Relaxed surfaces of Li3Al2Zn4GaSi10S10 (C2/m)

Miller indices refer to the conventional cell with roughly a = 100.4 Å, b = 3.8 Å, c = 6.3 Å, beta = 94.2°. A slab's termination, or an adsorbate's site, needn't be the most stable one. Unless it was free, the lattice is the bulk crystal's, which may come from another functional.

A (11 1 -2) slab (20 Al, 10 Ga, 30 Li, 100 S, 100 Si and 40 Zn atoms), relaxed in r2SCAN+rVV10:
300
Lattice="9.8264 0 0 -1.3473 51.1733 0 0 0 25.8986" pbc="T T F"
Li 1.538 38.119 6.639
S 1.428 13.883 6.832
Li 0.849 45.38 7.03
S 2.881 43.946 7.131
S 9.188 9.707 7.205
S 8.42 45.644 7.226
Si 7.738 23.406 7.264
Si 6.127 16.247 7.391
Si 5.23 20.179 7.513
Si 1.881 26.005 7.469
Si 4.329 29.23 7.633
S 1.455 40.302 7.559
S -0.075 49.392 7.61
S 7.901 6.263 7.741
Si 1.683 15.758 7.694
Si 6.747 18.462 7.707
S 4.197 11.57 7.835
Li -0.268 12.057 7.757
S 3.281 8.31 7.954
S 0.212 36.845 7.977
S 6.531 42.175 7.994
Zn 8.198 43.662 8.02
Si 3.868 27.026 8.122
S 6.442 2.755 8.2
Zn 2.194 6.505 8.203
Si 0.123 22.651 8.241
Al 7.876 8.457 8.282
Si 3.925 16.562 8.284
Si 2.145 23.923 8.506
Zn 2.234 42.134 8.467
S 1.395 4.555 8.634
Ga 2.795 12.959 8.644
Si 7.648 25.508 8.553
Si 8.233 27.843 8.581
Zn 6.32 4.978 8.666
Li 1.204 9.521 8.732
Si 8.854 18.709 8.708
Si 0.614 20.422 8.718
Si 6.13 22.08 8.727
S 8.476 32.886 8.686
S 5.114 38.82 8.687
Al 3.406 45.257 8.723
Si 6.525 29.478 8.792
Al 8.283 50.344 8.832
S 3.632 50.444 8.798
Si -0.224 16.491 8.887
Zn 6.942 40.162 8.877
Zn 0.62 38.745 9.003
Li 7.277 46.592 8.978
Zn 4.831 1.551 9.125
Si 7.523 15.324 9.078
Ga 0.05 31.207 9.134
Zn 1.523 49.672 9.112
S -0.011 1.309 9.23
S 7.885 13.166 9.157
Si 4.314 18.713 9.171
S 1.716 46.658 9.212
S 3.548 35.645 9.285
Li 5.887 11.705 9.372
Si 5.563 26.117 9.443
Si 2.764 29.535 9.429
Li -0.627 35.252 9.42
Zn 9.375 5.722 9.506
S 2.228 31.736 9.542
Li 4.002 33.308 9.482
Si 4.039 22.937 9.639
Si 0.39 28.81 9.554
Al 5.367 36.822 9.604
S 0.199 43.163 9.575
S 6.376 9.171 9.759
Si 1.344 25.842 9.826
S 5.269 45.377 9.835
S 6.794 49.03 9.829
Al 4.412 8.086 9.857
Si 3.178 15.001 9.873
Zn 5.614 43.049 9.879
Zn 7.855 2.305 9.99
S 1.259 11.638 9.952
Ga 7.172 31.515 10.004
Si 2.337 19.639 10.132
S 4.859 5.782 10.22
S 8.643 39.719 10.258
Zn 2.851 4.529 10.417
S 0.121 7.78 10.404
Si 9.007 25.097 10.425
S 3.654 41.93 10.448
Si -0.482 22.763 10.529
Al 0.612 45.119 10.538
Si 5.969 28.103 10.6
S 7.175 36.236 10.628
Zn 4.093 39.646 10.625
Al 4.923 50.056 10.599
S 3.4 2.253 10.732
Si 1.186 15.96 10.716
Si 7.351 21.586 10.722
Si 7.858 19.312 10.808
Zn 1.417 1.055 11.033
Ga 9.314 12.672 10.978
Si 5.819 18.131 11.013
Si 4.633 24.717 11.008
S 2.132 38.476 11.042
S 8.312 4.307 11.064
S 5.578 32.704 11.13
Si 6.563 15.898 11.174
Zn -0.655 41.731 11.158
Si 3.072 21.533 11.264
Al 2.585 36.234 11.26
S 0.691 49.894 11.309
Si 4.021 29.145 11.382
S 8.593 46.157 11.393
Li 1.883 47.464 11.447
Li 8.014 8.857 11.519
S 6.85 0.827 11.643
S 5.03 12.438 11.614
Si 4.666 14.579 11.611
Li 8.433 48.623 11.628
Li 2.897 11.219 11.732
Si 1.54 18.046 11.659
Si 2.674 25.722 11.73
Li 1.227 32.547 11.729
S 0.709 35.042 11.709
Zn 7.625 38.218 11.683
S 3.372 8.709 11.793
Si -0.365 29.156 11.834
S 8.877 31.27 11.811
S 7.112 42.755 11.833
Li 4.324 46.03 11.882
Zn 6.446 5.406 11.994
S 3.922 48.665 12.138
Al 1.448 7.572 12.193
Si 1.107 22.396 12.209
Li 6.164 34.759 12.245
S 2.157 44.993 12.218
Si 0.15 14.551 12.271
Si 7.513 27.936 12.335
S 1.957 5.309 12.424
S 8.342 11.065 12.358
S 5.654 39.335 12.419
Zn 2.721 42.715 12.401
Zn 4.92 1.944 12.481
Si 8.076 25.67 12.487
Ga 4.56 31.145 12.537
Si -0.429 18.905 12.562
Zn -0.017 4.094 12.834
Si 6.569 22.168 12.836
Si 6.116 24.441 12.796
Al 7.632 44.68 12.81
Si 3.079 27.675 12.897
S 4.115 35.924 12.866
S 0.823 41.467 12.922
S 0.454 1.784 12.977
S 6.988 7.327 13.032
Si 8.024 15.576 13.002
Si 4.988 18.81 13.103
Si 4.535 21.082 13.062
Zn 1.294 39.157 13.065
Al 2.124 49.744 13.089
Si 1.706 24.345 13.336
Ga 6.544 12.106 13.362
Si 3.027 17.58 13.412
Zn 6.184 41.307 13.417
Zn 8.382 0.536 13.497
S 5.45 3.916 13.48
S 2.761 32.186 13.54
S -0.68 37.942 13.474
Si 3.59 15.315 13.563
Si 1.127 28.7 13.627
Li 4.939 8.492 13.653
Si 0.169 20.855 13.69
Al -0.171 35.679 13.706
S 7.599 49.431 13.681
S 5.834 45.759 13.761
Zn 4.657 37.845 13.904
Li 5.432 48.394 14.016
S 3.992 0.496 14.066
S 2.226 11.981 14.088
Si 1.641 14.095 14.065
S 7.731 34.542 14.105
Zn 3.479 5.033 14.215
S 0.568 8.209 14.19
Li 0.049 10.704 14.17
Si 8.43 17.529 14.168
Si -0.263 25.205 14.239
Li 8.206 32.032 14.167
Si 6.437 28.672 14.288
S 6.073 30.812 14.285
S 4.253 42.424 14.256
Li 1.323 45.801 14.27
Li 3.089 34.394 14.379
Si 7.082 14.106 14.517
Li 7.873 46.96 14.451
S 1.163 48.267 14.506
Al 8.518 7.017 14.638
Si 8.031 21.718 14.634
S -0.762 44.53 14.589
Zn 1.932 1.52 14.741
Si 4.54 27.353 14.725
S 5.525 10.547 14.768
S 2.791 38.944 14.834
S 8.971 4.775 14.856
Si 6.47 18.533 14.89
Si 5.284 25.119 14.886
Ga 1.789 30.579 14.92
Zn -0.14 42.196 14.866
Si 3.245 23.939 15.091
Si 3.752 21.665 15.176
Si 0.091 27.291 15.182
S 7.703 40.997 15.167
Zn 7.011 3.605 15.274
S 3.929 7.015 15.27
Si 5.134 15.148 15.299
Al 4.833 44.368 15.3
Si 1.758 20.488 15.369
Al -0.682 49.305 15.361
S 7.449 1.321 15.451
Si 2.096 18.154 15.473
S 1.156 35.471 15.494
Zn 8.253 38.722 15.482
S 2.46 3.531 15.641
S 6.244 37.469 15.679
Si 8.766 23.612 15.766
Ga 3.931 11.736 15.894
S 0.018 31.613 15.947
Zn 3.249 40.946 15.909
Zn 5.49 0.202 16.02
Si 7.926 28.25 16.026
Al 6.691 35.165 16.042
Si -0.067 17.409 16.072
S 4.727 34.08 16.139
S 2.962 45.394 16.069
S 4.487 49.048 16.063
S 1.078 0.088 16.323
Al 5.736 6.428 16.294
Si 0.887 14.441 16.344
Si 7.064 20.314 16.26
Li 7.101 9.942 16.416
S 8.875 11.515 16.356
Zn 1.729 37.529 16.393
Li 1.904 7.999 16.479
Si 8.339 13.716 16.47
Si 5.541 17.134 16.455
Li 5.216 31.546 16.527
S 7.555 7.606 16.614
Si 6.789 24.538 16.727
S 3.219 30.085 16.741
S 1.288 41.942 16.668
S 8.04 47.766 16.687
Ga 1.227 12.044 16.765
Si 3.58 27.927 16.821
Zn 6.272 41.7 16.773
Zn 8.233 44.752 16.787
Zn 0.656 4.506 16.895
Li 2.479 47.832 16.921
Zn 4.161 3.089 17.022
Si 1.501 26.759 17.011
Si 4.578 13.773 17.106
S 6.124 43.98 17.101
Al 1.473 44.08 17.067
S 5.989 4.43 17.212
S 2.628 10.365 17.212
Si 4.973 21.171 17.171
Si 0.663 22.829 17.181
Si 2.249 24.542 17.19
Li 0.072 33.73 17.167
Zn 4.784 38.272 17.233
Al 6.35 49.167 17.176
Si 2.87 15.407 17.318
Si 3.455 17.743 17.345
Ga 8.309 30.292 17.255
S -0.118 38.696 17.264
Zn 8.869 1.117 17.432
Si 8.959 19.328 17.393
Si 7.178 26.689 17.615
Al 3.227 34.794 17.617
Si 1.154 20.6 17.657
Zn -0.918 36.745 17.696
S 4.661 40.496 17.699
Si 7.235 16.225 17.777
S 4.572 1.076 17.905
S 1.065 6.406 17.922
S 7.822 34.941 17.944
Zn 1.558 50.763 17.878
Li 1.544 31.194 18.142
S 6.906 31.68 18.063
Si 4.357 24.788 18.192
Si -0.406 27.493 18.205
S 3.202 36.988 18.157
S 9.648 2.949 18.34
Si 6.775 14.021 18.266
S 0.005 45.032 18.289
Si 9.222 17.246 18.43
Si 5.874 23.071 18.385
Si 4.976 27.004 18.507
Si 3.365 19.845 18.635
S 1.916 33.543 18.693
S 1.336 48.78 18.672
S 6.875 50.478 18.767
Li -0.919 49.044 18.869
S -0.151 29.368 19.067
Li 9.565 5.132 19.26

A (60-1) slab (8 Al, 4 Ga, 12 Li, 40 S, 40 Si and 16 Zn atoms), relaxed in r2SCAN+rVV10 with the first 59 atoms held:
120
Lattice="3.7791 0 0 1.8895 52.3448 0 0 0 28.2878" pbc="T T F"
Al 3.779 45.719 11.306
Si 3.779 38.642 11.416
Li 3.779 17.7 11.529
Si 3.779 24.748 11.508
S 3.779 48.023 11.505
Si 3.779 27.105 11.635
Li 3.779 6.232 11.68
Al 1.89 2.659 11.78
Si 3.779 34.171 11.953
S 3.779 13.234 12.116
S 3.779 3.836 12.261
Si 1.89 35.463 12.386
Li 1.89 42.494 12.406
S 1.89 44.979 12.365
Zn 1.89 14.57 12.459
S 1.89 21.733 12.612
Si 1.89 23.912 12.607
Zn 1.89 51.893 12.734
Si 1.89 31 12.911
S 1.89 10.096 13.039
S 1.89 0.852 13.217
Si 3.779 32.293 13.344
Zn 3.779 11.401 13.521
Si 3.779 39.381 13.649
S 3.779 41.56 13.643
Li 3.779 20.8 13.85
Zn 3.779 48.724 13.796
S 3.779 18.314 13.89
Si 3.779 27.831 13.87
S 3.779 7.112 13.994
S 1.89 50.059 14.139
Si 1.89 29.123 14.302
Al 1.89 8.289 14.475
Li 3.779 4.716 14.575
Si 1.89 36.189 14.62
Si 1.89 38.545 14.747
Li 1.89 45.593 14.726
S 1.89 15.27 14.751
Si 1.89 24.652 14.84
Al 1.89 17.574 14.95
Si 3.779 25.949 15.249
S 3.779 46.935 15.185
Zn 1.89 1.563 15.503
Si 3.779 32.985 15.59
S 1.89 3.827 15.672
S 3.779 12.135 15.731
Si 3.779 35.337 15.705
Zn 3.779 14.445 15.878
Ga 3.779 42.28 15.879
S 1.89 43.613 16.089
S 3.779 21.505 16.175
Ga 1.89 22.838 16.385
Zn 1.89 50.673 16.386
S 3.779 0.638 16.532
S 1.89 8.946 16.592
Si 1.89 29.781 16.558
Si 1.89 32.133 16.673
Zn 1.89 11.211 16.761
Si 1.89 39.169 17.015
S 1.89 8.36 7.018
S 3.779 39.599 7.693
S 3.779 5.355 7.868
Zn 3.779 9.21 7.915
S 3.779 16.371 7.851
S 1.89 48.491 8.045
Li 3.779 18.615 8.243
Si 3.779 37.604 8.227
Si 1.89 34.082 8.289
Zn 3.779 47.283 8.289
Al 1.89 6.519 8.38
S 1.89 13.387 8.71
Si 1.89 36.391 8.714
Al 1.89 15.63 8.925
Li 1.89 43.833 8.97
Li 3.779 3.404 9.094
S 3.779 45.2 9.125
S 1.89 2.08 9.617
Si 3.779 33.589 9.61
Zn 3.779 12.736 9.803
S 3.779 10.352 9.851
Ga 3.779 40.441 9.863
S 3.779 20.09 9.962
Zn 3.779 52.249 9.985
Si 3.779 31.338 10.096
S 1.89 41.802 10.059
Ga 1.89 21.513 10.283
Zn 1.89 48.767 10.325
Si 1.89 27.812 10.463
S 1.89 51.142 10.508
S 1.89 7.081 10.57
Si 1.89 30.134 10.645
Zn 1.89 9.355 10.76
Si 1.89 37.335 10.97
S 1.89 16.366 11.067
S 1.89 18.089 17.127
Li 3.779 7.663 17.194
Li 3.779 19.484 17.298
Al 3.779 47.725 17.313
Si 3.779 26.582 17.505
Si 3.779 40.463 17.507
S 3.779 49.969 17.473
Si 3.779 28.935 17.688
Al 1.89 4.473 17.84
Zn 1.89 15.989 17.928
Si 1.89 37.029 17.903
Si 3.779 35.731 18.133
Li 1.89 44.751 18.076
S 3.779 14.775 18.172
S 3.779 5.642 18.316
Zn 3.779 1.818 18.444
S 1.89 47.006 18.407
Si 1.89 25.633 18.533
S 1.89 23.526 18.611
Si 1.89 32.857 18.942
S 1.89 2.695 19.294
Si 3.779 34.024 19.75
Si 1.89 30.746 19.925
Si 3.779 29.413 20.099
Si 1.89 26.901 20.508
Si 3.779 27.643 21.636

A (50-1) slab (16 Al, 8 Ga, 24 Li, 80 S, 80 Si and 32 Zn atoms), relaxed in r2SCAN+rVV10 with the first 141 atoms held:
240
Lattice="3.7791 0 0 0 103.0403 0 0 0 29.7397" pbc="T T F"
Li 0 3.573 11.346
Li 1.89 41.412 11.383
S 1.89 96.469 11.364
Al 1.89 7.145 11.455
S 0 17.188 11.455
S 1.89 43.896 11.487
Al 0 53.938 11.488
Li 0 19.671 11.56
Li 1.89 57.511 11.596
S 0 67.655 11.578
Si 0 31.175 11.725
Si 0 79.264 11.735
Ga 1.89 91.781 11.786
Si 0 26.689 11.99
S 1.89 55.085 12.037
Si 0 81.605 11.987
Zn 1.89 0.37 12.088
S 1.89 14.099 12.137
Li 1.89 68.968 12.115
S 0 93.1 12.073
Zn 1.89 50.776 12.259
S 1.89 2.621 12.389
Si 0 38.233 12.442
S 1.89 64.475 12.44
Al 1.89 16.387 12.469
Si 1.89 27.953 12.497
Si 1.89 76.005 12.505
S 0 40.408 12.564
Si 0 88.609 12.738
Si 1.89 23.459 12.772
S 0 52.05 12.817
Si 1.89 78.35 12.769
Zn 0 100.13 12.781
S 0 10.911 12.933
Zn 0 65.789 12.86
Zn 0 47.55 13.135
S 0 102.428 13.062
Zn 0 13.209 13.214
Si 1.89 34.989 13.226
S 0 61.289 13.178
Si 1.89 89.881 13.222
Si 0 24.73 13.257
S 0 72.931 13.431
Si 1.89 37.334 13.49
Si 1.89 85.386 13.498
Al 1.89 96.953 13.525
S 1.89 7.678 13.606
S 1.89 48.864 13.555
Si 0 75.106 13.553
Zn 1.89 62.563 13.736
Zn 1.89 9.928 13.907
S 0 20.239 13.922
Li 1.89 44.372 13.88
S 1.89 99.241 13.858
Si 0 31.734 14.008
S 1.89 58.254 13.958
Si 0 86.65 14.005
Ga 1.89 21.558 14.209
Si 0 34.075 14.26
Si 0 82.165 14.27
S 0 45.684 14.417
Li 1.89 55.828 14.399
Li 0 93.668 14.435
Al 1.89 3.153 14.54
Al 0 59.401 14.507
S 1.89 69.443 14.508
S 0 96.152 14.54
Li 0 6.726 14.649
S 1.89 16.87 14.631
Li 1.89 71.927 14.612
Si 1.89 28.48 14.787
Ga 0 40.996 14.838
Si 1.89 83.43 14.777
Si 1.89 30.821 15.039
Si 1.89 78.945 15.042
S 0 4.3 15.089
S 1.89 42.315 15.126
Zn 0 52.626 15.141
Li 0 18.183 15.167
S 0 66.354 15.189
Zn 0 -0.008 15.311
S 0 54.877 15.441
S 0 13.691 15.493
Al 0 68.642 15.522
Si 0 80.209 15.549
Si 1.89 90.489 15.495
Si 0 25.22 15.557
S 1.89 92.664 15.617
Si 0 27.566 15.821
Si 1.89 37.825 15.79
Zn 1.89 49.346 15.833
Si 0 75.714 15.825
S 1.89 1.266 15.869
Zn 1.89 15.004 15.913
S 1.89 63.167 15.985
S 1.89 51.643 16.115
S 1.89 10.505 16.231
Zn 1.89 99.806 16.187
Si 0 39.096 16.275
Zn 1.89 65.465 16.267
Si 1.89 76.986 16.309
Si 0 87.245 16.279
S 1.89 22.147 16.483
Si 0 89.59 16.542
Si 1.89 24.322 16.605
Si 0 34.601 16.551
Al 0 46.168 16.578
S 0 101.12 16.607
S 0 59.934 16.659
Zn 0 11.779 16.789
S 0 48.456 16.911
Li 0 96.627 16.932
S 0 7.47 17.01
Zn 0 62.184 16.959
S 1.89 72.495 16.974
Si 1.89 35.866 17.058
Si 1.89 83.99 17.06
Si 1.89 31.38 17.322
Ga 0 73.814 17.261
Si 1.89 86.331 17.312
Li 0 5.044 17.451
Li 1.89 42.884 17.488
S 1.89 97.94 17.469
Al 1.89 8.617 17.56
S 0 18.659 17.56
S 1.89 45.367 17.592
Al 0 55.409 17.593
Li 0 21.142 17.664
Li 1.89 58.982 17.701
S 0 69.126 17.683
Si 0 32.646 17.83
Si 0 80.735 17.84
Ga 1.89 93.252 17.891
Si 0 28.16 18.094
S 1.89 56.556 18.142
Si 0 83.076 18.092
Zn 1.89 1.842 18.193
S 1.89 15.57 18.241
Li 1.89 70.439 18.22
S 0 94.571 18.178
Zn 1.89 52.247 18.363
S 0 59.921 7.062
S 1.89 47.656 7.337
Zn 0 46.453 7.554
S 1.89 56.864 7.731
Si 0 80.698 7.732
Zn 1.89 60.712 8.01
Li 1.89 43.049 8.216
S 0 44.332 8.31
Al 0 57.996 8.306
S 1.89 67.872 8.365
S 1.89 40.832 8.934
Li 1.89 54.896 8.945
Li 1.89 70.095 8.909
Si 1.89 81.408 8.901
S 0 64.835 9.046
Si 1.89 36.359 9.254
Ga 0 39.547 9.315
S 0 53.515 9.29
Si 0 78.926 9.293
Al 0 67.066 9.394
Si 0 74.235 9.433
Si 1.89 77.585 9.417
Zn 0 51.324 9.529
Zn 1.89 47.842 9.633
S 1.89 91.068 9.559
Si 0 85.525 9.94
S 1.89 50.183 9.973
S 1.89 61.735 10.014
Si 1.89 89.051 9.988
S 1.89 8.979 10.074
Zn 1.89 64.118 10.092
Si 0 37.387 10.221
Si 1.89 75.392 10.189
Si 0 87.816 10.426
Al 0 44.743 10.527
S 0 58.422 10.529
S 0 99.844 10.476
Zn 1.89 98.622 10.677
Si 1.89 34.605 10.809
S 0 47.026 10.758
Zn 0 60.677 10.85
Si 0 33.308 10.865
S 0 5.952 10.959
Zn 0 9.823 10.966
S 1.89 71.104 10.961
Si 1.89 82.502 10.952
Ga 0 72.507 11.082
Si 1.89 84.847 11.143
Li 0 95.171 11.083
Si 1.89 29.933 11.239
Zn 0 66.972 18.364
S 1.89 4.107 18.505
Al 1.89 17.864 18.544
Si 0 40.015 18.536
Si 1.89 29.432 18.623
S 1.89 65.747 18.571
Si 1.89 77.76 18.626
S 0 42.041 18.724
Si 0 90.525 18.793
Si 1.89 24.959 18.873
S 0 0.795 19.041
Si 1.89 38.761 19.011
S 0 53.399 18.958
Si 0 76.511 19.029
Zn 0 101.448 18.96
S 0 12.4 19.057
Si 1.89 80.051 19.063
Si 0 88.248 19.263
Zn 0 14.759 19.376
Si 0 26.23 19.413
Si 1.89 36.459 19.364
Zn 1.89 11.261 19.514
S 0 74.503 19.5
Si 1.89 86.964 19.601
Si 1.89 91.593 19.627
Al 1.89 98.498 19.661
S 1.89 9.068 19.752
S 1.89 100.732 20.008
S 0 21.731 20.065
Si 0 33.551 20.125
Li 0 7.71 20.192
Ga 1.89 23.078 20.321
Li 0 95.426 20.306
Si 1.89 32.294 20.559
Si 0 35.849 20.64
Al 1.89 4.551 20.72
S 0 97.694 20.692
S 1.89 18.266 20.753
Si 1.89 29.998 20.937
Zn 0 1.837 21.034
Li 0 19.611 20.988
S 0 5.686 21.296
Zn 1.89 16.142 21.481
S 0 14.924 21.667
Si 0 27.138 21.696
S 1.89 2.637 21.978
Si 1.89 25.889 22.097
Si 0 29.425 22.234
S 1.89 23.869 22.517

A (201) slab (8 Al, 4 Ga, 12 Li, 40 S, 40 Si and 16 Zn atoms), relaxed in r2SCAN+rVV10 with the first 60 atoms held:
120
Lattice="3.7791 0 0 1.8895 51.0566 0 0 0 28.5831" pbc="T T F"
Si 1.89 24.705 11.265
Al 1.89 4.286 11.63
Zn 3.779 43.936 11.585
Si 3.779 23.442 11.821
S 3.779 9.76 11.876
Si 3.779 27.987 11.919
S 3.779 41.704 11.968
Zn 1.89 47.232 12.139
Zn 3.779 7.481 12.253
S 1.89 13.008 12.424
Si 1.89 26.725 12.473
S 1.89 44.952 12.516
Si 1.89 31.27 12.571
Zn 1.89 10.777 12.808
Al 3.779 50.426 12.762
Si 3.779 30.008 13.127
S 3.779 16.365 13.19
Si 3.779 34.544 13.217
S 3.779 48.155 13.179
Li 3.779 13.976 13.461
Si 1.89 19.769 13.494
Li 1.89 37.875 13.585
S 3.779 0.181 13.741
S 1.89 3.87 13.807
Si 1.89 33.29 13.792
Ga 1.89 17.442 14.003
Si 3.779 23.031 14.135
Al 3.779 41.239 14.133
S 3.779 36.469 14.238
Li 3.779 2.569 14.356
S 3.779 7.088 14.549
Si 3.779 20.721 14.466
S 1.89 40.087 14.719
Si 1.89 26.278 14.781
Zn 1.89 44.437 14.787
Zn 1.89 5.788 15.022
Si 1.89 23.967 15.124
S 1.89 10.316 15.159
Si 3.779 29.527 15.428
S 3.779 43.178 15.393
Zn 3.779 47.706 15.531
Zn 3.779 9.057 15.766
S 3.779 13.406 15.833
Si 3.779 27.215 15.772
S 1.89 46.406 16.004
Si 1.89 32.772 16.086
Li 1.89 50.925 16.197
S 1.89 17.025 16.315
Al 1.89 12.255 16.419
Si 1.89 30.463 16.418
Ga 3.779 36.052 16.549
S 3.779 49.624 16.745
S 3.779 2.256 16.812
Si 3.779 20.204 16.76
Li 3.779 15.618 16.967
Si 3.779 33.724 17.059
Li 1.89 39.518 17.091
Si 1.89 18.949 17.336
S 1.89 5.338 17.373
S 1.89 37.129 17.362
S 3.779 17.825 6.999
Si 3.779 24.588 7.618
Ga 1.89 18.593 7.956
Si 1.89 21.034 8.141
Si 3.779 22.349 8.21
S 1.89 11.587 8.946
Si 1.89 25.13 8.907
Si 1.89 27.417 9.101
Si 3.779 30.889 9.497
Si 1.89 34.184 9.545
S 3.779 14.636 9.646
Si 3.779 28.602 9.577
S 1.89 47.373 9.825
Zn 3.779 10.813 9.87
Zn 3.779 48.615 9.963
Al 1.89 13.526 10.195
Si 1.89 31.947 10.231
S 1.89 18.153 10.291
Si 3.779 21.427 10.538
Li 3.779 1.147 10.561
S 3.779 50.778 10.562
S 3.779 3.453 10.668
Li 3.779 16.74 10.779
Si 3.779 34.688 10.85
Ga 3.779 37.014 10.929
Si 1.89 20.122 11.144
S 1.89 38.334 11.103
S 1.89 6.556 11.304
Li 1.89 40.596 11.324
Si 1.89 23.325 17.451
Al 1.89 3.047 17.767
Zn 3.779 42.691 17.791
S 3.779 8.514 18.07
Si 3.779 22.136 18.126
Si 1.89 25.564 18.085
S 3.779 40.461 18.079
Si 3.779 26.904 18.181
Zn 1.89 46.135 18.387
Zn 3.779 6.125 18.495
Zn 1.89 9.629 18.476
S 1.89 11.872 18.646
Li 3.779 13.108 18.625
S 1.89 43.778 18.572
Si 1.89 29.915 18.749
Al 3.779 49.136 18.955
Si 1.89 32.155 19.401
S 3.779 46.924 19.378
Si 3.779 33.511 19.471
Si 3.779 28.793 19.63
Li 1.89 36.606 19.858
S 1.89 49.993 19.905
Li 3.779 1.228 19.966
S 1.89 2.665 19.965
Al 3.779 39.938 20.303
S 3.779 35.252 20.541
Zn 1.89 4.796 20.64
Zn 1.89 42.689 20.567
S 3.779 6.044 20.778
S 1.89 38.827 20.86
S 3.779 41.913 21.507
